Relaxed structures: P-3m1 Sc2C(0001) on Pm-3m PrB6(111)

3 cells of Sc2C(0001) on 1 of PrB6(111), with [01-10] along [10-1]; the film is strained by +1.6% and +1.6% in the plane and +0.5% along its normal. The learned potential PET-MAD placed the film on the substrate, for up to three pairs of terminations. DFT then relaxed up to 6 Å on each side of the interface, with the rest of the substrate held and the rest of the film rigid, and the same atoms of each slab alone.

The interface (30 B, 9 C, 5 Pr and 18 Sc atoms), relaxed in r2SCAN+rVV10:
62
Lattice="5.8479 0 0 -2.9239 5.0644 0 0 0 40.32" pbc="T T F"
B 0.807 0.465 7.287
B 5.043 0.464 7.293
B 2.927 4.136 7.289
Pr -0.007 3.375 7.699
B 2.065 1.194 8.025
B 3.784 1.193 8.026
B 2.924 2.679 8.021
B 2.923 0.69 9.507
B 2.056 2.191 9.504
B 3.789 2.19 9.506
Pr 2.926 5.059 10.062
B -0.88 2.872 10.482
B 0.877 2.871 10.48
B -0.003 4.393 10.483
B 0.001 2.368 11.924
B -0.875 3.882 11.924
B 0.873 3.881 11.923
Pr 2.924 1.688 12.437
B 0.001 1.015 12.889
B -2.047 4.555 12.89
B 2.042 4.561 12.887
B 0.892 0.5 14.32
B 4.969 0.517 14.322
B 2.916 4.038 14.314
Pr -0.042 3.394 14.909
B 2.071 1.146 15.305
B 3.808 1.19 15.308
B 2.925 2.697 15.305
B 2.006 2.184 16.725
B 2.949 0.683 16.81
B 3.784 2.229 16.803
Pr 2.868 5.06 16.92
B 0.731 2.887 17.45
B -0.89 2.97 17.757
B 0.076 4.413 17.847
Sc 4.049 1.278 19.635
Sc 1.131 3.02 19.776
Sc -1.574 4.608 19.814
C 2.234 4.708 20.823
C 2.203 1.329 20.909
C -0.743 2.986 21.044
Sc 0.23 1.283 22.145
Sc 3.154 2.981 22.159
Sc 0.266 4.699 22.177
Sc 2.2 1.297 25.155
Sc -0.724 2.986 25.155
Sc 2.2 4.674 25.155
C 0.25 1.297 26.378
C 3.174 2.985 26.378
C 0.25 4.673 26.378
Sc 4.147 1.3 27.598
Sc 1.223 2.988 27.598
Sc -1.701 4.676 27.598
Sc 2.207 1.263 30.594
Sc -0.717 2.951 30.594
Sc 2.207 4.639 30.594
C 0.254 1.262 31.857
C 3.178 2.95 31.857
C 0.254 4.638 31.857
Sc 4.154 1.264 32.99
Sc 1.23 2.953 32.99
Sc -1.693 4.641 32.99

The strained slab of P-3m1 Sc2C(0001) alone (9 C and 18 Sc atoms), relaxed in r2SCAN+rVV10:
27
Lattice="5.8479 0 0 -2.9239 5.0644 0 0 0 26.88" pbc="T T F"
Sc 3.947 1.233 6.754
Sc 1.024 2.921 6.754
Sc -1.9 4.609 6.754
C 1.997 1.229 7.81
C -0.927 2.918 7.81
C 1.996 4.606 7.81
Sc 0.047 1.231 9.139
Sc 2.971 2.919 9.139
Sc 0.047 4.607 9.139
Sc 3.924 1.272 12.233
Sc 1 2.96 12.233
Sc -1.924 4.648 12.233
C 1.974 1.271 13.456
C -0.95 2.959 13.456
C 1.974 4.648 13.456
Sc 0.023 1.275 14.676
Sc 2.947 2.963 14.676
Sc 0.023 4.651 14.676
Sc 3.931 1.238 17.672
Sc 1.007 2.926 17.672
Sc -1.917 4.614 17.672
C 1.978 1.237 18.935
C -0.946 2.925 18.935
C 1.978 4.613 18.935
Sc 0.031 1.239 20.068
Sc 2.955 2.927 20.068
Sc 0.031 4.615 20.068
